Relaxed structures: Pm-3m HfRu(110) on Cmc21 Si2N2O(010)

6 cells of HfRu(110) on 2 of Si2N2O(010), with [1-10] along [100]; the film is strained by +0.4% and −2.5% in the plane and +1.3% along its normal. The learned potential PET-MAD placed the film on the substrate, for up to three pairs of terminations. DFT then relaxed up to 6 Å on each side of the interface, with the rest of the substrate held and the rest of the film rigid, and the same atoms of each slab alone.

The interface (36 Hf, 56 N, 28 O, 36 Ru and 56 Si atoms), relaxed in r2SCAN+rVV10:
212
Lattice="0 8.8743 0 -9.6977 0 0 0 0 44.8" pbc="T T F"
O -9.278 4.437 6.736
O -4.429 4.437 6.736
N -6.549 6.303 6.746
N -1.7 6.303 6.746
N -6.551 2.575 6.751
N -1.703 2.575 6.751
Si -5.048 2.983 7.107
Si -0.199 2.983 7.107
Si -5.047 5.891 7.106
Si -0.198 5.891 7.106
O -7.172 0.001 7.644
O -2.323 0.001 7.644
Si -7.257 1.605 7.915
Si -2.408 1.605 7.915
Si -7.256 7.27 7.913
Si -2.407 7.27 7.913
N -8.926 2.058 8.131
N -4.077 2.058 8.131
N -8.926 6.817 8.129
N -4.077 6.817 8.129
N -6.528 1.896 9.498
N -1.68 1.896 9.498
N -6.528 6.978 9.498
N -1.679 6.978 9.498
Si -4.851 1.571 9.627
Si -0.002 1.571 9.627
Si -4.85 7.303 9.624
Si -0.001 7.303 9.624
O -9.392 0 9.868
O -4.543 0 9.868
O -7.032 4.436 10.369
O -2.184 4.436 10.369
Si -7.271 2.857 10.712
Si -2.422 2.857 10.712
Si -7.271 6.016 10.712
Si -2.422 6.016 10.712
N -8.947 2.496 10.869
N -4.098 2.496 10.869
N -8.947 6.38 10.869
N -4.098 6.38 10.869
N -6.524 2.507 12.229
N -1.675 2.507 12.229
N -6.524 6.367 12.229
N -1.675 6.367 12.229
Si -4.85 2.869 12.377
Si -0.001 2.869 12.377
Si -4.85 6.005 12.377
Si -0.001 6.005 12.377
O -9.443 4.437 12.717
O -4.594 4.437 12.717
O -7.019 0 13.121
O -2.17 0 13.121
Si -7.274 1.568 13.461
Si -2.425 1.568 13.461
Si -7.274 7.306 13.461
Si -2.425 7.306 13.461
N -8.948 1.93 13.609
N -4.1 1.93 13.609
N -8.948 6.944 13.609
N -4.1 6.944 13.609
N -6.524 1.93 14.974
N -1.675 1.93 14.974
N -6.524 6.944 14.974
N -1.675 6.944 14.974
Si -4.85 1.568 15.121
Si -0.001 1.568 15.121
Si -4.85 7.306 15.121
Si -0.001 7.306 15.121
O -9.443 0 15.462
O -4.594 0 15.462
O -7.019 4.437 15.866
O -2.17 4.437 15.866
Si -7.274 2.869 16.206
Si -2.425 2.869 16.206
Si -7.274 6.005 16.206
Si -2.425 6.005 16.206
N -8.948 2.507 16.354
N -4.1 2.507 16.354
N -8.948 6.367 16.354
N -4.1 6.367 16.354
N -6.524 2.507 17.719
N -1.675 2.507 17.719
N -6.524 6.367 17.719
N -1.675 6.367 17.719
Si -4.85 2.869 17.866
Si -0.001 2.869 17.866
Si -4.85 6.005 17.866
Si -0.001 6.005 17.866
O -9.443 4.437 18.207
O -4.594 4.437 18.207
O -7.019 0 18.61
O -2.17 0 18.61
Si -7.274 1.568 18.951
Si -2.425 1.568 18.951
Si -7.274 7.306 18.951
Si -2.425 7.306 18.951
N -8.948 1.93 19.098
N -4.1 1.93 19.098
N -8.948 6.944 19.098
N -4.1 6.944 19.098
N -6.529 1.913 20.476
N -1.673 1.915 20.457
N -6.529 6.962 20.476
N -1.673 6.96 20.457
Si -9.693 1.572 20.616
Si -4.849 1.567 20.614
Si -9.693 7.303 20.616
Si -4.849 7.308 20.614
O -9.42 0 20.982
O -4.58 0 20.966
O -6.957 4.438 21.344
O -2.176 4.438 21.267
Si -7.258 2.883 21.698
Si -2.437 2.884 21.653
Si -7.258 5.992 21.698
Si -2.437 5.991 21.653
N -8.95 2.587 21.816
N -4.118 2.551 21.826
N -8.951 6.288 21.816
N -4.118 6.324 21.826
N -1.669 2.528 23.142
N -1.669 6.347 23.142
N -6.515 2.559 23.24
N -6.515 6.316 23.24
Si -4.81 2.819 23.393
Si -0.001 2.825 23.356
Si -4.81 6.056 23.393
Si -0.001 6.051 23.356
O -4.422 4.438 23.82
O -9.513 4.438 23.911
O -2.027 0.001 24.214
O -6.843 0.001 24.405
N -8.994 1.699 24.444
N -8.994 7.177 24.444
Si -7.254 1.659 24.531
Si -2.366 1.71 24.498
N -4.106 1.793 24.541
N -4.106 7.082 24.541
Si -7.254 7.217 24.531
Si -2.366 7.166 24.498
Hf -0.3 0.001 25.818
Hf -3.55 4.438 26.152
Hf -3.616 0.001 26.262
Hf -0.33 4.438 26.285
Hf -6.778 4.438 26.437
Ru -8.42 2.238 26.529
Ru -5.133 2.241 26.504
Ru -8.42 6.638 26.529
Ru -5.133 6.635 26.504
Hf -6.732 0.001 26.656
Ru -1.896 2.301 26.674
Ru -1.895 6.575 26.674
Hf -3.539 2.238 28.736
Hf -0.312 2.173 28.749
Ru -8.389 4.438 28.747
Ru -5.173 4.438 28.732
Hf -3.539 6.638 28.736
Hf -0.312 6.704 28.749
Ru -8.375 0.001 28.809
Ru -5.142 0.001 28.781
Ru -1.949 0.001 28.786
Hf -6.779 2.25 28.825
Ru -1.909 4.438 28.816
Hf -6.779 6.626 28.825
Hf -0.317 4.438 31.047
Hf -6.774 0.001 31.085
Hf -3.526 0.001 31.052
Hf -0.322 0.001 31.073
Ru -8.39 2.224 31.089
Ru -5.158 2.224 31.085
Ru -1.925 2.218 31.098
Hf -6.773 4.438 31.1
Hf -3.529 4.438 31.059
Ru -8.39 6.653 31.089
Ru -5.158 6.653 31.085
Ru -1.925 6.659 31.098
Ru -8.39 0.001 33.375
Ru -5.157 0.001 33.375
Ru -1.925 0.001 33.375
Hf -6.773 2.22 33.375
Hf -3.541 2.22 33.375
Hf -0.308 2.22 33.375
Ru -8.39 4.438 33.375
Ru -5.157 4.438 33.375
Ru -1.925 4.438 33.375
Hf -6.773 6.657 33.375
Hf -3.541 6.657 33.375
Hf -0.308 6.657 33.375
Hf -6.77 0 35.736
Hf -3.538 0 35.736
Hf -0.305 0 35.736
Ru -8.39 2.218 35.677
Ru -5.157 2.218 35.677
Ru -1.925 2.218 35.677
Hf -6.77 4.437 35.736
Hf -3.538 4.437 35.736
Hf -0.305 4.437 35.736
Ru -8.39 6.655 35.677
Ru -5.157 6.655 35.677
Ru -1.925 6.655 35.677
Ru -8.384 4.433 37.828
Ru -5.152 4.433 37.828
Ru -1.919 4.433 37.828
Ru -8.384 8.87 37.828
Ru -5.152 8.87 37.828
Ru -1.919 8.87 37.828
Hf -6.768 2.219 38.075
Hf -3.536 2.219 38.075
Hf -0.303 2.219 38.075
Hf -6.768 6.656 38.075
Hf -3.536 6.656 38.075
Hf -0.303 6.656 38.075

The strained slab of Pm-3m HfRu(110) alone (36 Hf and 36 Ru atoms), relaxed in r2SCAN+rVV10:
72
Lattice="0 8.8743 0 -9.6977 0 0 0 0 25.6" pbc="T T F"
Hf -6.781 0.005 7.011
Hf -3.549 0.005 7.011
Hf -0.316 0.005 7.011
Hf -6.781 4.442 7.011
Hf -3.549 4.442 7.011
Hf -0.316 4.442 7.011
Ru -8.397 2.223 7.225
Ru -5.165 2.223 7.225
Ru -1.932 2.223 7.225
Ru -8.397 6.66 7.225
Ru -5.165 6.66 7.225
Ru -1.932 6.66 7.225
Hf -6.781 2.223 9.329
Hf -3.549 2.223 9.329
Hf -0.316 2.223 9.329
Hf -6.781 6.66 9.329
Hf -3.549 6.66 9.329
Hf -0.316 6.66 9.329
Ru -8.398 0.005 9.377
Ru -5.165 0.005 9.377
Ru -1.933 0.005 9.377
Ru -8.398 4.442 9.377
Ru -5.165 4.442 9.377
Ru -1.933 4.442 9.377
Hf -6.781 0.005 11.652
Hf -3.549 0.005 11.652
Hf -0.316 0.005 11.652
Ru -8.398 2.223 11.67
Ru -5.165 2.223 11.67
Ru -1.933 2.223 11.67
Hf -6.781 4.442 11.652
Hf -3.549 4.442 11.652
Hf -0.316 4.442 11.652
Ru -8.398 6.661 11.67
Ru -5.165 6.661 11.67
Ru -1.933 6.661 11.67
Ru -8.398 0.005 13.951
Ru -5.165 0.005 13.951
Ru -1.933 0.005 13.951
Hf -6.781 2.224 13.951
Hf -3.549 2.224 13.951
Hf -0.316 2.224 13.951
Ru -8.398 4.442 13.951
Ru -5.165 4.442 13.951
Ru -1.933 4.442 13.951
Hf -6.781 6.661 13.951
Hf -3.549 6.661 13.951
Hf -0.316 6.661 13.951
Hf -6.778 0.004 16.311
Hf -3.546 0.004 16.311
Hf -0.313 0.004 16.311
Ru -8.398 2.222 16.253
Ru -5.165 2.222 16.253
Ru -1.932 2.222 16.253
Hf -6.778 4.441 16.311
Hf -3.546 4.441 16.311
Hf -0.313 4.441 16.311
Ru -8.398 6.659 16.253
Ru -5.165 6.659 16.253
Ru -1.932 6.659 16.253
Ru -8.392 0 18.404
Ru -5.16 0 18.404
Ru -1.927 0 18.404
Ru -8.392 4.437 18.404
Ru -5.16 4.437 18.404
Ru -1.927 4.437 18.404
Hf -6.776 2.223 18.65
Hf -3.544 2.223 18.65
Hf -0.311 2.223 18.65
Hf -6.776 6.66 18.65
Hf -3.544 6.66 18.65
Hf -0.311 6.66 18.65

The interface (36 Hf, 56 N, 28 O, 36 Ru and 56 Si atoms), relaxed in r2SCAN+rVV10:
212
Lattice="0 8.8743 0 -9.6977 0 0 0 0 46.08" pbc="T T F"
O -6.757 0.002 7.021
O -1.908 0.002 7.021
N -8.96 1.727 7.564
N -4.111 1.727 7.564
N -8.959 7.149 7.565
N -4.11 7.149 7.565
Si -7.415 1.341 7.695
Si -2.566 1.341 7.695
Si -7.413 7.535 7.691
Si -2.564 7.535 7.691
N -6.498 1.956 8.938
N -1.649 1.956 8.938
N -6.497 6.92 8.937
N -1.649 6.92 8.937
Si -9.667 1.547 9.072
Si -4.818 1.547 9.072
Si -9.666 7.331 9.073
Si -4.817 7.331 9.073
O -9.58 0.002 9.633
O -4.731 0.002 9.633
O -6.981 4.438 9.825
O -2.132 4.438 9.825
Si -7.281 2.892 10.179
Si -2.432 2.892 10.179
Si -7.281 5.984 10.179
Si -2.433 5.984 10.179
N -8.947 2.534 10.306
N -4.098 2.534 10.306
N -8.948 6.344 10.307
N -4.099 6.344 10.307
N -6.524 2.513 11.676
N -1.675 2.513 11.676
N -6.523 6.363 11.676
N -1.674 6.363 11.676
Si -4.849 2.872 11.82
Si 0 2.872 11.82
Si -4.849 6.002 11.821
Si 0 6.002 11.821
O -9.451 4.437 12.177
O -4.603 4.437 12.177
O -7.019 0 12.561
O -2.17 0 12.561
Si -7.274 1.568 12.902
Si -2.425 1.568 12.902
Si -7.274 7.306 12.902
Si -2.425 7.306 12.902
N -8.948 1.93 13.049
N -4.1 1.93 13.049
N -8.948 6.944 13.049
N -4.1 6.944 13.049
N -6.524 1.93 14.414
N -1.675 1.93 14.414
N -6.524 6.944 14.414
N -1.675 6.944 14.414
Si -4.85 1.568 14.562
Si -0.001 1.568 14.562
Si -4.85 7.306 14.562
Si -0.001 7.306 14.562
O -9.443 0 14.902
O -4.594 0 14.902
O -7.019 4.437 15.306
O -2.17 4.437 15.306
Si -7.274 2.869 15.647
Si -2.425 2.869 15.647
Si -7.274 6.005 15.647
Si -2.425 6.005 15.647
N -8.948 2.507 15.794
N -4.1 2.507 15.794
N -8.948 6.367 15.794
N -4.1 6.367 15.794
N -6.524 2.507 17.159
N -1.675 2.507 17.159
N -6.524 6.367 17.159
N -1.675 6.367 17.159
Si -4.85 2.869 17.307
Si -0.001 2.869 17.307
Si -4.85 6.005 17.307
Si -0.001 6.005 17.307
O -9.443 4.437 17.647
O -4.594 4.437 17.647
O -7.019 0 18.051
O -2.17 0 18.051
Si -7.274 1.568 18.391
Si -2.425 1.568 18.391
Si -7.274 7.306 18.391
Si -2.425 7.306 18.391
N -8.948 1.93 18.539
N -4.1 1.93 18.539
N -8.948 6.944 18.539
N -4.1 6.944 18.539
N -6.524 1.93 19.904
N -1.675 1.93 19.904
N -6.524 6.944 19.904
N -1.675 6.944 19.904
Si -4.85 1.568 20.051
Si -0.001 1.568 20.051
Si -4.85 7.306 20.051
Si -0.001 7.306 20.051
O -9.446 0 20.391
O -4.597 0 20.394
O -7.01 4.437 20.829
O -2.153 4.437 20.81
Si -2.419 2.869 21.143
Si -2.419 6.005 21.144
Si -7.271 2.862 21.153
Si -7.271 6.012 21.153
N -8.945 2.501 21.28
N -4.096 2.513 21.266
N -8.945 6.373 21.28
N -4.096 6.361 21.266
N -6.531 2.496 22.68
N -1.667 2.513 22.669
N -6.531 6.378 22.68
N -1.666 6.361 22.669
Si -4.866 2.881 22.756
Si -0.001 2.881 22.776
Si -4.866 5.993 22.756
Si -0.001 5.993 22.776
O -9.447 4.437 23.097
O -4.64 4.437 23.083
O -2.41 0 23.248
O -7.239 0 23.332
Si -2.456 1.519 23.842
Si -2.456 7.355 23.842
Si -7.287 1.522 23.905
Si -7.287 7.353 23.905
N -4.075 2.06 24.005
N -4.075 6.814 24.005
N -8.929 2.053 24.056
N -8.929 6.821 24.056
N -1.722 1.452 25.4
N -1.722 7.421 25.4
O -4.357 0 25.545
N -6.529 1.599 25.462
Si -0.009 1.604 25.498
Si -4.798 1.742 25.516
Si -4.798 7.131 25.516
N -6.529 7.275 25.462
Si -0.009 7.27 25.498
O -9.128 0 25.618
Hf -2.708 0 26.941
Hf -6.023 0 27.194
Hf -9.191 4.437 27.34
Hf -5.938 4.437 27.311
Hf -2.785 4.437 27.309
Ru -7.524 2.274 27.44
Ru -1.158 2.294 27.448
Ru -7.524 6.599 27.44
Ru -1.158 6.579 27.447
Hf -9.12 0 27.705
Ru -4.348 2.358 27.679
Ru -4.348 6.514 27.679
Hf -5.963 2.209 29.732
Hf -2.726 2.178 29.733
Ru -7.59 4.437 29.714
Ru -1.11 4.437 29.712
Hf -5.963 6.664 29.731
Hf -2.726 6.695 29.732
Ru -7.559 -0.001 29.785
Ru -4.349 -0.001 29.758
Ru -1.105 -0.001 29.766
Hf -9.198 2.271 29.77
Ru -4.333 4.437 29.826
Hf -9.198 6.602 29.77
Hf -5.943 -0.001 32.048
Hf -5.952 4.437 32.048
Hf -2.733 4.437 32.039
Hf -9.195 -0.001 32.057
Hf -2.74 -0.001 32.053
Ru -7.58 2.223 32.061
Ru -4.341 2.214 32.081
Ru -1.108 2.222 32.059
Hf -9.192 4.437 32.079
Ru -7.581 6.65 32.061
Ru -4.341 6.659 32.081
Ru -1.108 6.651 32.059
Ru -7.575 -0.001 34.356
Ru -4.343 -0.001 34.356
Ru -1.11 -0.001 34.356
Hf -9.192 2.218 34.356
Hf -5.959 2.218 34.356
Hf -2.727 2.218 34.356
Ru -7.575 4.437 34.356
Ru -4.343 4.437 34.356
Ru -1.11 4.437 34.356
Hf -9.192 6.655 34.356
Hf -5.959 6.655 34.356
Hf -2.727 6.655 34.356
Ru -7.575 2.216 36.658
Ru -4.343 2.216 36.658
Ru -1.11 2.216 36.658
Hf -9.188 4.436 36.716
Hf -5.956 4.436 36.716
Hf -2.723 4.436 36.716
Ru -7.575 6.654 36.658
Ru -4.343 6.654 36.658
Ru -1.11 6.654 36.658
Hf -9.188 8.873 36.716
Hf -5.956 8.873 36.716
Hf -2.723 8.873 36.716
Ru -7.57 4.432 38.809
Ru -4.337 4.432 38.809
Ru -1.105 4.432 38.809
Ru -7.57 8.869 38.809
Ru -4.337 8.869 38.809
Ru -1.105 8.869 38.809
Hf -9.187 2.217 39.055
Hf -5.954 2.217 39.055
Hf -2.721 2.217 39.055
Hf -9.187 6.655 39.055
Hf -5.954 6.655 39.055
Hf -2.721 6.655 39.055
